Relaxed surfaces of V3GaC (Cmcm)

Miller indices refer to the conventional cell with roughly a = 3.0 Å, b = 10.3 Å, c = 8.0 Å. A slab's termination, or an adsorbate's site, needn't be the most stable one. Unless it was free, the lattice is the bulk crystal's, which may come from another functional.

A (010) slab (6 C, 6 Ga and 18 V atoms), relaxed in r2SCAN:
30
Lattice="2.9711 0 0 0 7.9382 0 0 0 29.907" pbc="T T F"
Ga 0 5.954 7.253
V 1.486 4.315 8.593
V 1.486 7.592 8.593
V 0 1.985 9.543
C 0 3.972 9.828
C 0 7.935 9.828
V 0 5.954 10.253
V 1.486 0.314 11.133
V 1.486 3.655 11.133
Ga 0 1.985 12.436
Ga 1.486 5.954 12.366
V 0 4.297 13.661
V 0 7.61 13.661
V 1.486 1.985 14.546
C 1.486 0 14.954
C 1.486 3.969 14.954
V 1.486 5.954 15.361
V 0 0.328 16.246
V 0 3.641 16.246
Ga 1.486 1.985 17.541
Ga 0 5.954 17.471
V 1.486 4.283 18.774
V 1.486 7.624 18.774
V 0 1.985 19.654
C 0 0.003 20.079
C 0 3.966 20.079
V 0 5.954 20.364
V 1.486 0.346 21.314
V 1.486 3.623 21.314
Ga 0 1.985 22.654

A (130) slab (10 C, 10 Ga and 30 V atoms), relaxed in r2SCAN:
50
Lattice="6.762 0 0 0 7.9382 0 0 0 24.5557" pbc="T T F"
Ga 2.057 5.954 7.161
C 4.92 0.054 7.671
C 4.92 3.915 7.671
V 0.058 4.378 7.807
V 4.633 5.954 7.803
V 0.058 7.529 7.807
Ga 1.032 1.985 7.939
V 3.014 0.341 8.071
V 3.014 3.628 8.071
V 5.261 1.985 8.239
V 2.46 5.954 9.722
Ga 6.67 5.954 9.69
V 4.747 4.25 9.788
V 4.747 7.657 9.788
C 2.779 0.002 10.017
C 2.779 3.967 10.017
V 0.835 0.382 10.201
V 3.127 1.985 10.232
V 0.835 3.587 10.201
Ga 5.671 1.985 10.69
Ga 4.789 5.954 11.779
V 2.821 4.269 11.964
V 2.821 7.638 11.964
V 0.623 5.954 12.097
C 0.888 0 12.278
C 0.888 3.969 12.278
V 1.152 1.985 12.458
V 5.716 0.3 12.591
V 5.716 3.669 12.591
Ga 3.748 1.985 12.777
Ga 2.866 5.954 13.866
V 5.41 5.954 14.324
V 0.941 4.351 14.354
V 0.941 7.557 14.354
C 5.759 3.971 14.539
C 5.759 7.936 14.539
V 3.79 0.281 14.767
V 6.077 1.985 14.834
V 3.79 3.688 14.767
Ga 1.867 1.985 14.866
V 3.277 5.954 16.317
V 5.524 4.31 16.485
V 5.524 7.597 16.485
Ga 0.743 5.954 16.616
V 1.717 0.409 16.749
V 1.717 3.56 16.749
V 3.904 1.985 16.753
C 3.617 4.023 16.885
C 3.617 7.884 16.885
Ga 6.48 1.985 17.395

A (001) slab (4 C, 4 Ga and 12 V atoms), relaxed in r2SCAN with the first 7 atoms held:
20
Lattice="2.9711 0 0 1.4855 5.0856 0 0 0 28.7772" pbc="T T F"
V 2.971 3.782 12.908
C 0 0 13.234
V 1.486 1.303 13.559
Ga 2.971 2.588 15.218
V 1.486 4.684 15.218
V 1.486 1.303 16.877
C 0 0 17.203
Ga 2.971 2.467 7.033
V 1.486 4.494 7.466
V 1.486 1.374 8.895
C 2.971 0.031 9.296
V 2.971 3.762 9.547
V 2.971 0.409 11.241
Ga 1.486 2.511 11.239
V 2.971 3.79 17.503
Ga 1.486 2.492 19.144
V 2.971 0.338 19.233
V 2.971 3.744 20.794
V 1.486 1.239 21.348
C 1.486 5.005 21.338

A (011) slab (8 C, 8 Ga and 24 V atoms), relaxed in r2SCAN:
40
Lattice="2.9711 0 0 0 12.9022 0 0 0 26.5811" pbc="T T F"
V 0 11.799 7.36
V 1.486 9.898 7.484
Ga 1.486 0.728 8.4
V 0 2.814 8.449
Ga 1.486 7.385 8.448
C 1.486 4.144 8.531
C 0 10.425 8.712
V 0 5.329 9.131
V 1.486 11.313 9.754
V 0 8.899 9.937
V 1.486 3.154 10.423
V 0 0.714 10.596
V 1.486 6.783 11.082
C 1.486 1.568 11.651
Ga 0 4.793 11.742
C 0 7.983 11.731
Ga 0 11.281 11.818
V 1.486 9.231 12.257
V 0 2.368 12.756
V 1.486 0.075 13.05
V 0 7.068 13.531
V 1.486 4.775 13.825
V 0 10.814 14.324
Ga 1.486 2.35 14.839
Ga 1.486 8.765 14.763
C 0 5.576 14.93
C 1.486 12.063 14.85
V 0 0.361 15.499
V 1.486 6.429 15.985
V 0 3.99 16.158
V 1.486 11.147 16.644
V 0 8.732 16.827
V 1.486 1.815 17.45
C 1.486 9.62 17.869
C 0 2.999 18.05
V 1.486 4.33 18.132
Ga 0 12.661 18.133
Ga 0 6.415 18.182
V 0 10.148 19.097
V 1.486 8.247 19.221
